Relaxed structures: Pa-3 MgSe2(110) on Fm-3m RbI(110)

2 cells of MgSe2(110) on 3 of RbI(110), with [1-10] along [1-1-2]; the film is strained by −1.7% and −1.7% in the plane and +1.2% along its normal. The learned potential PET-MAD placed the film on the substrate, for up to three pairs of terminations. DFT then relaxed up to 6 Å on each side of the interface, with the rest of the substrate held and the rest of the film rigid, and the same atoms of each slab alone.

The interface (21 I, 32 Mg, 21 Rb and 64 Se atoms), relaxed in r2SCAN+rVV10:
138
Lattice="5.1726 7.3152 0 -10.3452 7.3152 0 0 0 50.4" pbc="T T F"
I -5.172 3.662 7.501
I 0.001 3.662 7.501
I -5.172 10.977 7.501
Rb 0.002 0 7.577
Rb -5.171 7.315 7.577
Rb 0.002 7.315 7.577
Rb -2.583 3.661 10.027
Rb 2.589 3.661 10.027
I -7.76 7.319 10.017
I -2.588 7.319 10.017
I 2.585 7.319 10.017
Rb -2.583 10.976 10.027
Rb 0 0 12.648
I -5.173 3.658 12.648
I 0 3.658 12.648
Rb -5.173 7.315 12.648
Rb 0 7.315 12.648
I -5.173 10.973 12.648
Rb -2.586 3.658 15.234
Rb 2.586 3.658 15.234
I -7.759 7.315 15.234
I -2.586 7.315 15.234
I 2.586 7.315 15.234
Rb -2.586 10.973 15.234
Rb 0 0 17.82
I -5.173 3.658 17.82
I 0 3.658 17.82
Rb -5.173 7.315 17.82
Rb 0 7.315 17.82
I -5.173 10.973 17.82
I -7.667 7.272 20.26
I 2.688 7.298 20.308
Rb -2.658 10.898 20.321
Rb 2.562 3.681 20.445
I -2.759 7.264 20.526
Rb -2.694 3.577 20.592
Rb 0.111 6.99 22.799
I -0.014 3.273 22.856
Rb -9.844 7.239 22.943
I -0.388 10.692 22.951
Rb -5.518 6.942 23.112
I 3.264 4.987 23.973
Se 2.297 8.794 24.746
Se -3.031 12.16 24.692
Se -2.385 5.192 25.565
Se -7.401 8.595 25.624
Se -5.121 9.366 25.556
Mg 1.343 3.536 25.667
Se -0.098 5.803 25.83
Mg -1.092 10.867 25.794
Mg 3.77 7.033 25.947
Mg -3.786 7.241 26.339
Se -4.266 13.069 26.536
Se 0.914 9.373 26.59
Se -0.482 2.011 26.959
Se -5.695 5.732 27.122
Mg -2.475 3.623 27.856
Mg -5.043 10.855 27.905
Se 2.677 4.114 27.987
Mg 0.176 7.205 28.04
Mg -7.705 7.276 27.974
Se -2.406 10.277 28.054
Se 2.704 6.476 28.165
Se -2.353 7.927 28.26
Se 0.66 1.36 28.972
Se -4.456 4.996 29.018
Se -0.635 5 29.342
Se -5.788 8.652 29.353
Se -2.618 2.169 30.281
Mg 1.404 3.551 30.321
Se -7.824 5.823 30.309
Se 0.342 8.646 30.333
Se -4.853 12.261 30.297
Mg -3.787 7.216 30.398
Mg 4.043 7.221 30.373
Mg -1.152 10.899 30.364
Se -1.724 5.779 31.305
Se -6.896 9.437 31.305
Se 2.157 5.779 31.671
Se -3.016 9.437 31.671
Se 0.117 0.542 32.643
Se 0.151 2.91 32.642
Mg -2.453 3.557 32.642
Se -5.056 4.199 32.643
Se -5.022 6.568 32.642
Mg -7.625 7.215 32.642
Mg 0.135 7.212 32.64
Mg -5.038 10.869 32.64
Se 3.285 4.987 33.607
Se -1.887 8.645 33.607
Se 1.991 8.647 33.981
Se -3.182 12.305 33.981
Mg 1.429 3.552 34.948
Se -2.272 4.971 34.95
Se -0.046 5.792 34.946
Mg -3.744 7.21 34.948
Mg 4.011 7.212 34.949
Se -7.445 8.628 34.95
Se -5.219 9.45 34.946
Mg -1.161 10.87 34.949
Se 0.863 9.437 35.917
Se -4.31 13.094 35.917
Se -0.429 2.122 36.283
Se -5.602 5.779 36.283
Mg -2.451 3.554 37.251
Se 2.703 4.199 37.254
Se 2.737 6.568 37.254
Mg -7.624 7.212 37.251
Mg 0.134 7.215 37.253
Se -2.47 7.857 37.254
Se -2.436 10.225 37.254
Mg -5.039 10.872 37.253
Se 0.692 1.35 38.24
Se -4.481 5.008 38.24
Se -0.616 4.999 38.533
Se -5.789 8.657 38.533
Se 0.327 8.654 39.441
Se -4.846 12.311 39.441
Se -2.6 2.073 39.502
Se -7.773 5.731 39.502
Mg 1.332 3.608 39.638
Mg -3.84 7.266 39.638
Mg 4.079 7.223 39.686
Mg -1.093 10.88 39.686
Se -1.71 5.88 40.473
Se -6.883 9.538 40.473
Se 2.288 5.755 41.091
Se -2.884 9.413 41.091
Mg -2.476 3.659 41.514
Mg -7.648 7.317 41.514
Mg 0.136 7.249 41.584
Mg -5.036 10.906 41.584
Se 0.047 2.943 41.924
Se -5.125 6.601 41.924
Se 0.156 0.547 42.006
Se -5.017 4.205 42.006
Se -1.683 8.461 42.929
Se -6.855 12.118 42.929

The strained slab of Pa-3 MgSe2(110) alone (32 Mg and 64 Se atoms), relaxed in r2SCAN+rVV10:
96
Lattice="5.1726 7.3152 0 -10.3452 7.3152 0 0 0 32" pbc="T T F"
Se 2.175 8.488 6.85
Se -3 12.14 6.85
Se -2.334 5.057 7.846
Se -0.034 5.758 7.762
Se -7.507 8.713 7.847
Se -5.207 9.416 7.761
Mg 3.951 7.218 8.197
Mg -1.221 10.877 8.198
Mg 1.332 3.549 8.276
Mg -3.84 7.209 8.276
Se 0.897 9.332 8.687
Se -4.276 12.989 8.687
Se -0.512 2.095 9.324
Se -5.684 5.754 9.324
Mg -2.552 3.636 10.122
Mg 0.145 7.139 10.087
Mg -7.725 7.293 10.123
Mg -5.028 10.796 10.087
Se 2.755 4.193 10.309
Se -2.417 7.852 10.31
Se 2.729 6.554 10.364
Se -2.444 10.213 10.365
Se 0.667 1.345 11.252
Se -4.505 5.003 11.252
Se -0.634 4.984 11.553
Se -5.807 8.641 11.553
Se -2.657 2.162 12.495
Se -7.83 5.82 12.495
Se 0.315 8.601 12.498
Se -4.858 12.258 12.498
Mg 1.396 3.562 12.569
Mg -3.777 7.219 12.569
Mg 4.02 7.215 12.601
Mg -1.152 10.873 12.601
Se -1.73 5.778 13.508
Se -6.903 9.436 13.508
Se 2.15 5.778 13.874
Se -3.022 9.436 13.874
Se 0.11 0.541 14.845
Se 0.144 2.909 14.845
Mg -2.459 3.556 14.844
Se -5.062 4.198 14.845
Se -5.029 6.567 14.845
Mg -7.632 7.214 14.844
Mg 0.128 7.211 14.842
Mg -5.044 10.868 14.842
Se 3.279 4.986 15.81
Se -1.894 8.644 15.81
Se 1.984 8.646 16.183
Se -3.188 12.304 16.183
Se -0.053 5.791 17.149
Se -5.225 9.449 17.149
Mg 1.422 3.551 17.15
Se -2.279 4.97 17.152
Mg -3.751 7.208 17.15
Mg 4.005 7.211 17.152
Se -7.451 8.627 17.152
Mg -1.168 10.869 17.152
Se 0.856 9.436 18.12
Se -4.317 13.093 18.12
Se -0.436 2.121 18.485
Se -5.609 5.778 18.485
Mg -2.458 3.553 19.454
Se 2.696 4.198 19.457
Se 2.73 6.567 19.456
Mg -7.631 7.211 19.454
Mg 0.127 7.214 19.456
Se -2.476 7.856 19.457
Se -2.442 10.224 19.456
Mg -5.045 10.871 19.456
Se 0.685 1.349 20.443
Se -4.487 5.007 20.443
Se -0.623 4.998 20.736
Se -5.795 8.656 20.736
Se 0.32 8.652 21.644
Se -4.852 12.31 21.644
Se -2.607 2.072 21.705
Se -7.779 5.73 21.705
Mg 1.326 3.607 21.841
Mg -3.847 7.265 21.841
Mg 4.073 7.221 21.889
Mg -1.1 10.879 21.889
Se -1.717 5.879 22.675
Se -6.889 9.537 22.675
Se 2.282 5.754 23.294
Se -2.891 9.412 23.294
Mg -2.482 3.658 23.717
Mg -7.655 7.316 23.717
Mg 0.13 7.248 23.787
Mg -5.043 10.905 23.787
Se 0.041 2.942 24.127
Se -5.132 6.6 24.127
Se 0.149 0.546 24.209
Se -5.023 4.204 24.209
Se -1.689 8.46 25.132
Se -6.862 12.117 25.132
